Relaxed structures: amorphous Sc1O0.91N0.39 on 4H-SiC

The learned potential PET-MAD made the insulator by melting and quenching. DFT then relaxed each cell, the stacks only partly.

A periodic stack with two interfaces, and hydrogen caps where the channel is cut (C120H24N21O48Sc45Si120), relaxed in r2SCAN:
378
Lattice="9.2284 5.328 0 -9.2284 5.328 0 0 0 43.7811" pbc="T T T"
Si -0.05 0.037 0.005
Si -0.018 5.302 0.017
Si 6.129 5.316 -0.001
Si -1.566 2.649 0.089
Si -3.05 5.298 0.093
Si -1.535 8.026 0.122
C 3.061 7.112 0.547
C 0.005 1.789 0.639
C -4.606 4.429 0.647
C 1.536 4.417 0.584
C 4.586 4.424 0.574
C -7.712 4.453 0.574
C -6.132 7.095 0.581
C -3.074 7.097 0.641
C 0.001 7.093 0.613
C 6.119 7.088 0.63
C -1.531 4.424 0.688
C 7.67 4.465 0.682
Si 0.006 1.778 2.519
Si -4.614 4.433 2.521
Si -1.534 4.437 2.545
Si 1.54 4.433 2.492
Si 4.606 4.436 2.491
Si 7.687 4.449 2.539
Si -6.148 7.105 2.496
Si -3.08 7.103 2.531
Si 0.008 7.1 2.507
Si 3.073 7.106 2.472
Si 6.141 7.099 2.515
Si 1.534 9.767 2.485
C -1.538 0.888 3.142
C 1.538 0.888 3.142
C -6.152 3.552 3.142
C -3.076 3.552 3.142
C 0 3.552 3.142
C 3.076 3.552 3.142
C 6.152 3.552 3.142
C -4.614 6.216 3.142
C -1.538 6.216 3.142
C 1.538 6.216 3.142
C 4.614 6.216 3.142
C 0 8.88 3.142
Si -1.538 0.888 5.036
Si 1.538 0.888 5.036
Si -6.152 3.552 5.036
Si -3.076 3.552 5.036
Si 0 3.552 5.036
Si 3.076 3.552 5.036
Si 6.152 3.552 5.036
Si -4.614 6.216 5.036
Si -1.538 6.216 5.036
Si 1.538 6.216 5.036
Si 4.614 6.216 5.036
Si 0 8.88 5.036
C -3.076 1.776 5.666
C 0 1.776 5.666
C 3.076 1.776 5.666
C -7.69 4.44 5.666
C -4.614 4.44 5.666
C -1.538 4.44 5.666
C 1.538 4.44 5.666
C 4.614 4.44 5.666
C 7.69 4.44 5.666
C -3.076 7.104 5.666
C 0 7.104 5.666
C 3.076 7.104 5.666
Si -3.076 1.776 7.554
Si 0 1.776 7.554
Si 3.076 1.776 7.554
Si -7.69 4.44 7.554
Si -4.614 4.44 7.554
Si -1.538 4.44 7.554
Si 1.538 4.44 7.554
Si 4.614 4.44 7.554
Si 7.69 4.44 7.554
Si -3.076 7.104 7.554
Si 0 7.104 7.554
Si 3.076 7.104 7.554
C 0 0 8.178
C -4.614 2.664 8.178
C -1.538 2.664 8.178
C 1.538 2.664 8.178
C 4.614 2.664 8.178
C -6.152 5.328 8.178
C -3.076 5.328 8.178
C 0 5.328 8.178
C 3.076 5.328 8.178
C 6.152 5.328 8.178
C -1.538 7.992 8.178
C 1.538 7.992 8.178
Si 0 0 10.071
Si -4.614 2.664 10.071
Si -1.538 2.664 10.071
Si 1.538 2.664 10.071
Si 4.614 2.664 10.071
Si -6.152 5.328 10.071
Si -3.076 5.328 10.071
Si 0 5.328 10.071
Si 3.076 5.328 10.071
Si 6.152 5.328 10.071
Si -1.538 7.992 10.071
Si 1.538 7.992 10.071
C -3.076 1.776 10.702
C 0 1.776 10.702
C 3.076 1.776 10.702
C -7.69 4.44 10.702
C -4.614 4.44 10.702
C -1.538 4.44 10.702
C 1.538 4.44 10.702
C 4.614 4.44 10.702
C 7.69 4.44 10.702
C -3.076 7.104 10.702
C 0 7.104 10.702
C 3.076 7.104 10.702
H -3.076 1.776 11.772
H 0 1.776 11.772
H 3.076 1.776 11.772
H -7.69 4.44 11.772
H -4.614 4.44 11.772
H -1.538 4.44 11.772
H 1.538 4.44 11.772
H 4.614 4.44 11.772
H 7.69 4.44 11.772
H -3.076 7.104 11.772
H 0 7.104 11.772
H 3.076 7.104 11.772
H -3.076 1.776 15.632
H 0 1.776 15.632
H 3.076 1.776 15.632
H -7.69 4.44 15.632
H -4.614 4.44 15.632
H -1.538 4.44 15.632
H 1.538 4.44 15.632
H 4.614 4.44 15.632
H 7.69 4.44 15.632
H -3.076 7.104 15.632
H 0 7.104 15.632
H 3.076 7.104 15.632
C -3.076 1.776 16.702
C 0 1.776 16.702
C 3.076 1.776 16.702
C -7.69 4.44 16.702
C -4.614 4.44 16.702
C -1.538 4.44 16.702
C 1.538 4.44 16.702
C 4.614 4.44 16.702
C 7.69 4.44 16.702
C -3.076 7.104 16.702
C 0 7.104 16.702
C 3.076 7.104 16.702
Si 0 0 17.333
Si -4.614 2.664 17.333
Si -1.538 2.664 17.333
Si 1.538 2.664 17.333
Si 4.614 2.664 17.333
Si -6.152 5.328 17.333
Si -3.076 5.328 17.333
Si 0 5.328 17.333
Si 3.076 5.328 17.333
Si 6.152 5.328 17.333
Si -1.538 7.992 17.333
Si 1.538 7.992 17.333
C 0 0 19.227
C -4.614 2.664 19.227
C -1.538 2.664 19.227
C 1.538 2.664 19.227
C 4.614 2.664 19.227
C -6.152 5.328 19.227
C -3.076 5.328 19.227
C 0 5.328 19.227
C 3.076 5.328 19.227
C 6.152 5.328 19.227
C -1.538 7.992 19.227
C 1.538 7.992 19.227
Si -3.076 1.776 19.85
Si 0 1.776 19.85
Si 3.076 1.776 19.85
Si -7.69 4.44 19.85
Si -4.614 4.44 19.85
Si -1.538 4.44 19.85
Si 1.538 4.44 19.85
Si 4.614 4.44 19.85
Si 7.69 4.44 19.85
Si -3.076 7.104 19.85
Si 0 7.104 19.85
Si 3.076 7.104 19.85
C -3.076 1.776 21.738
C 0 1.776 21.738
C 3.076 1.776 21.738
C -7.69 4.44 21.738
C -4.614 4.44 21.738
C -1.538 4.44 21.738
C 1.538 4.44 21.738
C 4.614 4.44 21.738
C 7.69 4.44 21.738
C -3.076 7.104 21.738
C 0 7.104 21.738
C 3.076 7.104 21.738
Si -1.538 0.888 22.369
Si 1.538 0.888 22.369
Si -6.152 3.552 22.369
Si -3.076 3.552 22.369
Si 0 3.552 22.369
Si 3.076 3.552 22.369
Si 6.152 3.552 22.369
Si -4.614 6.216 22.369
Si -1.538 6.216 22.369
Si 1.538 6.216 22.369
Si 4.614 6.216 22.369
Si 0 8.88 22.369
C -1.538 0.888 24.262
C 1.538 0.888 24.262
C -6.152 3.552 24.262
C -3.076 3.552 24.262
C 0 3.552 24.262
C 3.076 3.552 24.262
C 6.152 3.552 24.262
C -4.614 6.216 24.262
C -1.538 6.216 24.262
C 1.538 6.216 24.262
C 4.614 6.216 24.262
C 0 8.88 24.262
Si -3.075 1.775 24.894
Si 0.005 1.776 24.901
Si 3.076 1.778 24.892
Si -7.688 4.441 24.89
Si -4.612 4.436 24.895
Si -1.538 4.438 24.895
Si 1.539 4.44 24.899
Si 4.614 4.441 24.892
Si 7.693 4.441 24.889
Si -3.076 7.101 24.89
Si -0.001 7.101 24.883
Si 3.078 7.103 24.896
C -3.066 1.775 26.785
C 0.017 1.777 26.799
C 3.084 1.789 26.78
C -7.683 4.444 26.765
C -4.602 4.435 26.789
C -1.535 4.44 26.786
C 1.541 4.443 26.799
C 4.625 4.44 26.784
C 7.698 4.445 26.796
C -3.075 7.102 26.799
C -0.006 7.097 26.767
C 3.084 7.103 26.777
Si 1.553 2.669 27.412
Si 4.614 2.671 27.393
Si -9.202 5.327 27.391
Si -6.147 5.335 27.42
Si -3.068 5.316 27.399
Si -0.003 5.325 27.388
Si 3.09 5.332 27.446
Si 6.152 5.336 27.392
Si -1.527 7.99 27.37
Si 1.536 7.992 27.401
Si 4.623 7.979 27.386
Si -1.526 2.664 27.458
N -1.512 2.674 29.148
O 1.596 2.677 29.095
O 4.639 2.679 29.073
O -3.051 5.341 29.083
O -0.02 5.341 29.063
O 6.151 5.325 29.067
N -6.121 5.373 29.113
O -1.542 8.01 29.054
N 1.472 7.976 29.094
O 4.64 7.959 29.066
O 0.022 10.634 29.071
N 3.122 5.302 29.153
Sc -6.182 3.572 30.149
Sc 1.562 6.197 30.214
Sc -1.473 0.956 30.342
Sc 6.195 3.587 30.302
Sc -4.633 6.163 30.335
Sc 0.022 8.841 30.299
Sc -2.953 3.52 30.423
Sc -0.015 3.501 30.432
Sc 3.092 3.62 30.382
Sc -7.618 6.231 30.381
Sc -1.553 6.2 30.391
Sc 4.563 6.25 30.416
O -4.621 4.352 31.275
O 7.698 4.47 31.349
O -3.122 7.185 31.292
O 2.988 7.188 31.34
O 3.172 1.861 31.435
O 4.734 4.416 31.434
O 6.144 7.022 31.381
O 1.493 9.7 31.397
N 0.106 1.699 31.478
O 1.54 4.413 31.482
N -1.479 4.553 31.476
O 0.074 7.052 31.452
Sc 0.038 0.07 32.996
Sc 1.709 7.877 32.962
Sc -0.269 5.411 33.083
Sc -4.396 7.686 33.143
Sc 5.995 5.329 33.212
Sc -4.544 3.889 33.324
Sc 1.542 2.826 33.364
O 0.213 8.872 33.844
N -4.494 5.832 33.896
N 4.523 6.36 34.042
O -6.342 3.69 34.113
O 7.665 5.942 34.134
O 1.486 6.311 34.149
N 1.169 1.102 34.281
O 0.22 3.981 34.34
N -3.096 8.779 34.309
N 3.306 3.081 34.537
O -1.292 6.373 34.516
O -3.202 3.55 34.732
Sc 3.124 5.189 35.033
Sc -1.236 8.517 35.149
Sc -6.165 6.127 35.193
Sc -2.969 5.421 35.299
Sc -0.368 1.313 35.676
Sc 5.401 7.17 35.666
Sc 2.084 8.492 35.897
Sc 0.114 5.603 35.97
Sc 5.042 3.216 36.081
O 0.333 7.602 36.521
N -4.443 6.28 36.748
O -0.617 10.21 36.694
N -7.046 4.923 36.774
O 1.913 5.132 36.774
N 4.792 5.25 36.785
O 3.871 8.059 36.839
O -2.157 1.776 36.901
N -1.592 5.107 37.072
N -2.437 8.358 37.331
N 0.653 2.326 37.514
Sc 6.686 5.188 37.762
Sc -1.191 3.237 37.931
Sc -5.417 4.758 37.972
Sc -2.854 6.436 38.011
Sc -0.596 8.407 38.121
Sc 1.989 3.744 38.196
Sc -8.346 5.713 38.216
Sc 4.088 6.804 38.424
O -4.63 3.307 39.394
N 8.351 4.848 39.415
O 2.47 7.072 39.53
O 0.797 4.51 39.622
N -6.785 5.283 39.584
O 5.511 5.71 39.578
O 3.425 3.244 39.68
N -1.662 2.808 39.848
O -3.696 5.901 39.801
O -0.793 7.255 39.91
Sc 7.308 6.208 40.714
Sc 1.096 6.264 40.684
Sc -3.219 3.759 40.773
Sc -6.093 6.798 40.766
Sc 3.01 8.871 40.782
Sc 4.45 4.509 40.924
Sc -0.03 3.412 41.067
Sc -2.607 6.887 41.127
Sc -0.216 9.077 41.076
N 1.412 8.041 41.932
O 2.988 5.303 42.041
O -4.455 7.923 42.034
O 1.566 2.494 42.062
O -4.592 2.83 42.08
O -0.043 5.194 42.143
O -6.013 5.265 42.148
O 6.049 5.273 42.136
O -1.632 2.654 42.243
O -2.909 5.287 42.23
O 8.932 5.434 42.157
O -1.58 8.162 42.272
Si 1.552 2.623 43.727
Si -4.617 2.677 43.729
Si 3.042 5.332 43.702
Si -4.586 7.972 43.737
Si 1.508 8.006 43.656
Si -6.133 5.305 43.776

A periodic stack with two interfaces, and hydrogen caps where the channel is cut (C120H24N21O48Sc45Si120), relaxed in r2SCAN:
378
Lattice="9.2284 5.328 0 -9.2284 5.328 0 0 0 46.3568" pbc="T T T"
Si -1.55 2.638 0.026
Si 3.051 5.333 0.031
Si 1.532 7.964 0.038
Si 4.617 7.989 0.003
Si 9.205 5.324 0.119
Si 0.011 5.36 0.085
C -3.099 7.118 0.535
C -0.011 1.785 0.645
C 3.058 1.77 0.59
C -1.544 4.436 0.599
C 4.585 4.433 0.614
C 7.656 4.434 0.618
C -4.616 4.451 0.576
C 3.082 7.108 0.635
C 6.142 7.103 0.629
C 1.53 9.753 0.63
C 1.527 4.451 0.658
C -0.022 7.121 0.656
Si -0.001 1.78 2.526
Si -4.615 4.446 2.494
Si -1.542 4.436 2.517
Si 1.541 4.439 2.529
Si 4.61 4.435 2.504
Si 7.68 4.433 2.505
Si -6.153 7.102 2.488
Si -3.082 7.109 2.48
Si -0.006 7.112 2.525
Si 3.079 7.103 2.521
Si 6.152 7.1 2.513
Si 1.541 9.764 2.517
C -1.538 0.888 3.142
C 1.538 0.888 3.142
C -6.152 3.552 3.142
C -3.076 3.552 3.142
C 0 3.552 3.142
C 3.076 3.552 3.142
C 6.152 3.552 3.142
C -4.614 6.216 3.142
C -1.538 6.216 3.142
C 1.538 6.216 3.142
C 4.614 6.216 3.142
C 0 8.88 3.142
Si -1.538 0.888 5.036
Si 1.538 0.888 5.036
Si -6.152 3.552 5.036
Si -3.076 3.552 5.036
Si 0 3.552 5.036
Si 3.076 3.552 5.036
Si 6.152 3.552 5.036
Si -4.614 6.216 5.036
Si -1.538 6.216 5.036
Si 1.538 6.216 5.036
Si 4.614 6.216 5.036
Si 0 8.88 5.036
C -3.076 1.776 5.666
C 0 1.776 5.666
C 3.076 1.776 5.666
C -7.69 4.44 5.666
C -4.614 4.44 5.666
C -1.538 4.44 5.666
C 1.538 4.44 5.666
C 4.614 4.44 5.666
C 7.69 4.44 5.666
C -3.076 7.104 5.666
C 0 7.104 5.666
C 3.076 7.104 5.666
Si -3.076 1.776 7.554
Si 0 1.776 7.554
Si 3.076 1.776 7.554
Si -7.69 4.44 7.554
Si -4.614 4.44 7.554
Si -1.538 4.44 7.554
Si 1.538 4.44 7.554
Si 4.614 4.44 7.554
Si 7.69 4.44 7.554
Si -3.076 7.104 7.554
Si 0 7.104 7.554
Si 3.076 7.104 7.554
C 0 0 8.178
C -4.614 2.664 8.178
C -1.538 2.664 8.178
C 1.538 2.664 8.178
C 4.614 2.664 8.178
C -6.152 5.328 8.178
C -3.076 5.328 8.178
C 0 5.328 8.178
C 3.076 5.328 8.178
C 6.152 5.328 8.178
C -1.538 7.992 8.178
C 1.538 7.992 8.178
Si 0 0 10.071
Si -4.614 2.664 10.071
Si -1.538 2.664 10.071
Si 1.538 2.664 10.071
Si 4.614 2.664 10.071
Si -6.152 5.328 10.071
Si -3.076 5.328 10.071
Si 0 5.328 10.071
Si 3.076 5.328 10.071
Si 6.152 5.328 10.071
Si -1.538 7.992 10.071
Si 1.538 7.992 10.071
C -3.076 1.776 10.702
C 0 1.776 10.702
C 3.076 1.776 10.702
C -7.69 4.44 10.702
C -4.614 4.44 10.702
C -1.538 4.44 10.702
C 1.538 4.44 10.702
C 4.614 4.44 10.702
C 7.69 4.44 10.702
C -3.076 7.104 10.702
C 0 7.104 10.702
C 3.076 7.104 10.702
H -3.076 1.776 11.772
H 0 1.776 11.772
H 3.076 1.776 11.772
H -7.69 4.44 11.772
H -4.614 4.44 11.772
H -1.538 4.44 11.772
H 1.538 4.44 11.772
H 4.614 4.44 11.772
H 7.69 4.44 11.772
H -3.076 7.104 11.772
H 0 7.104 11.772
H 3.076 7.104 11.772
H -3.076 1.776 15.632
H 0 1.776 15.632
H 3.076 1.776 15.632
H -7.69 4.44 15.632
H -4.614 4.44 15.632
H -1.538 4.44 15.632
H 1.538 4.44 15.632
H 4.614 4.44 15.632
H 7.69 4.44 15.632
H -3.076 7.104 15.632
H 0 7.104 15.632
H 3.076 7.104 15.632
C -3.076 1.776 16.702
C 0 1.776 16.702
C 3.076 1.776 16.702
C -7.69 4.44 16.702
C -4.614 4.44 16.702
C -1.538 4.44 16.702
C 1.538 4.44 16.702
C 4.614 4.44 16.702
C 7.69 4.44 16.702
C -3.076 7.104 16.702
C 0 7.104 16.702
C 3.076 7.104 16.702
Si 0 0 17.333
Si -4.614 2.664 17.333
Si -1.538 2.664 17.333
Si 1.538 2.664 17.333
Si 4.614 2.664 17.333
Si -6.152 5.328 17.333
Si -3.076 5.328 17.333
Si 0 5.328 17.333
Si 3.076 5.328 17.333
Si 6.152 5.328 17.333
Si -1.538 7.992 17.333
Si 1.538 7.992 17.333
C 0 0 19.227
C -4.614 2.664 19.227
C -1.538 2.664 19.227
C 1.538 2.664 19.227
C 4.614 2.664 19.227
C -6.152 5.328 19.227
C -3.076 5.328 19.227
C 0 5.328 19.227
C 3.076 5.328 19.227
C 6.152 5.328 19.227
C -1.538 7.992 19.227
C 1.538 7.992 19.227
Si -3.076 1.776 19.85
Si 0 1.776 19.85
Si 3.076 1.776 19.85
Si -7.69 4.44 19.85
Si -4.614 4.44 19.85
Si -1.538 4.44 19.85
Si 1.538 4.44 19.85
Si 4.614 4.44 19.85
Si 7.69 4.44 19.85
Si -3.076 7.104 19.85
Si 0 7.104 19.85
Si 3.076 7.104 19.85
C -3.076 1.776 21.738
C 0 1.776 21.738
C 3.076 1.776 21.738
C -7.69 4.44 21.738
C -4.614 4.44 21.738
C -1.538 4.44 21.738
C 1.538 4.44 21.738
C 4.614 4.44 21.738
C 7.69 4.44 21.738
C -3.076 7.104 21.738
C 0 7.104 21.738
C 3.076 7.104 21.738
Si -1.538 0.888 22.369
Si 1.538 0.888 22.369
Si -6.152 3.552 22.369
Si -3.076 3.552 22.369
Si 0 3.552 22.369
Si 3.076 3.552 22.369
Si 6.152 3.552 22.369
Si -4.614 6.216 22.369
Si -1.538 6.216 22.369
Si 1.538 6.216 22.369
Si 4.614 6.216 22.369
Si 0 8.88 22.369
C -1.538 0.888 24.262
C 1.538 0.888 24.262
C -6.152 3.552 24.262
C -3.076 3.552 24.262
C 0 3.552 24.262
C 3.076 3.552 24.262
C 6.152 3.552 24.262
C -4.614 6.216 24.262
C -1.538 6.216 24.262
C 1.538 6.216 24.262
C 4.614 6.216 24.262
C 0 8.88 24.262
Si 0.003 1.771 24.892
Si 3.076 1.776 24.898
Si -7.691 4.44 24.896
Si -4.617 4.437 24.884
Si -1.535 4.443 24.893
Si 1.545 4.438 24.907
Si 4.619 4.437 24.905
Si -3.076 7.107 24.88
Si 0.003 7.101 24.897
Si 3.078 7.1 24.891
Si 6.156 7.1 24.893
Si -1.534 9.767 24.902
C -3.056 1.771 26.795
C 0.016 1.77 26.786
C -7.675 4.441 26.788
C -4.612 4.432 26.785
C -1.532 4.446 26.796
C 1.567 4.429 26.805
C 4.634 4.433 26.799
C -6.143 7.098 26.8
C -3.077 7.109 26.752
C 0.011 7.095 26.774
C 3.095 7.092 26.782
C -1.52 9.759 26.781
Si -1.509 2.663 27.356
Si 1.554 2.653 27.42
Si -6.146 5.325 27.39
Si 3.113 5.314 27.422
Si -3.075 5.358 27.356
Si -4.597 7.994 27.432
Si -1.542 7.974 27.385
Si 1.55 7.984 27.406
Si 4.628 7.973 27.375
Si 0.024 5.328 27.456
Si 6.182 5.3 27.459
Si 0.013 10.643 27.453
O -3.191 5.372 29.009
O -1.545 7.949 29.012
O 1.489 2.561 29.087
O -4.57 2.668 29.07
O -1.456 2.682 29.067
O -6.112 5.334 29.107
O 3.166 5.408 29.088
O -4.613 7.913 29.052
N 1.581 8 29.13
N 0.117 5.229 29.152
N -9.173 5.313 29.187
N 6.206 5.386 29.162
Sc -0.14 8.738 30.014
Sc -3.022 3.714 30.078
Sc 1.564 6.199 30.137
Sc 0.116 3.593 30.231
Sc 7.682 6.169 30.208
Sc -4.648 6.378 30.233
Sc 3.142 8.772 30.319
Sc 4.744 5.901 30.393
Sc -7.634 6.233 30.372
O -2.993 1.897 31.358
N -4.479 4.46 31.438
O 3.148 6.963 31.414
O 0.166 1.887 31.485
O -1.585 4.245 31.531
O -7.478 4.367 31.593
O 0.156 7.286 31.552
N -6.057 6.85 31.746
O 1.317 4.754 31.922
N 8.025 4.736 32.118
O 4.755 4.771 32.26
Sc -0.538 5.595 32.44
Sc -3.273 3.351 32.818
Sc 6.454 3.785 32.755
Sc -5.899 5.072 32.933
Sc 2.926 5.643 32.915
Sc 0.324 8.797 32.901
Sc -0.806 1.292 33.09
Sc 2.365 2.572 33.314
O -1.34 7.851 33.826
N -2.133 2.27 34.207
N -4.806 3.494 34.318
O -1.088 5.043 34.277
O 2.941 4.215 34.404
O 1.442 9.665 34.356
O 0.598 2.063 34.459
O -6.108 6.51 34.504
O 1.62 6.723 34.455
Sc -0.313 6.683 35.275
Sc -0.749 3.368 35.419
Sc 2.769 8.324 35.371
Sc -3.574 2.347 35.618
Sc -7.627 5.868 35.606
Sc 2.439 5.255 35.997
O 0.398 5.014 36.416
N 3.912 6.76 36.36
O -2.01 2.689 36.932
O -6.668 4.445 36.929
O 0.142 7.721 36.931
O 0.152 0.487 37.076
O 2.5 5.219 38.12
Sc 0.715 9.375 38.085
Sc -1.322 1.202 38.246
Sc 0.624 6.117 38.228
Sc 4.101 6.377 38.343
Sc -5.421 4.612 38.549
O 5.997 5.94 39.054
O -4.244 6.013 39.312
O 1.367 7.73 39.273
O 4.26 8.143 39.379
N -0.682 9.919 39.559
O -0.49 2.22 39.748
N -0.726 5.831 39.768
N -6.838 4.973 39.964
Sc -0.336 7.812 40.543
Sc 6.75 4.719 40.58
Sc -2.744 5.972 40.641
Sc 0.621 0.699 40.7
Sc -0.273 4.047 40.697
Sc -3.41 2.487 40.886
Sc -5.63 6.496 40.893
Sc 2.588 8.349 40.871
O -2.302 8.029 41.289
O -2.14 4.014 41.528
N 2.033 2.002 41.851
N 6.29 6.208 41.937
O -4.973 2.92 42.1
N 0.979 7.807 42.064
N -4.137 6.056 42.181
O 3.09 5.394 42.32
O 9.14 5.32 42.403
O 0.359 4.632 42.451
Sc 1.446 6.166 43.346
Sc 2.817 3.549 43.361
Sc 4.575 6.339 43.429
Sc -3.159 7.396 43.535
Sc -4.691 4.465 43.578
Sc 7.547 6.13 43.621
Sc 1.492 0.984 43.655
Sc -1.183 4.343 43.701
Sc 0.138 8.868 43.663
N -6.24 5.248 44.542
N -1.49 8.005 44.514
N 1.508 2.741 44.625
O 4.501 2.75 44.597
O -2.98 5.315 44.614
N 6.015 5.417 44.604
O -1.538 2.626 44.677
O -4.59 2.68 44.71
O 2.992 5.363 44.73
O -0.034 0.02 44.818
O 0.012 5.421 44.797
O 1.487 7.838 44.751
Si -1.534 8.004 46.25
Si 1.521 2.689 46.322
Si 4.556 2.684 46.294
Si -6.186 5.317 46.262
Si -3.072 5.334 46.335
Si 6.108 5.325 46.3
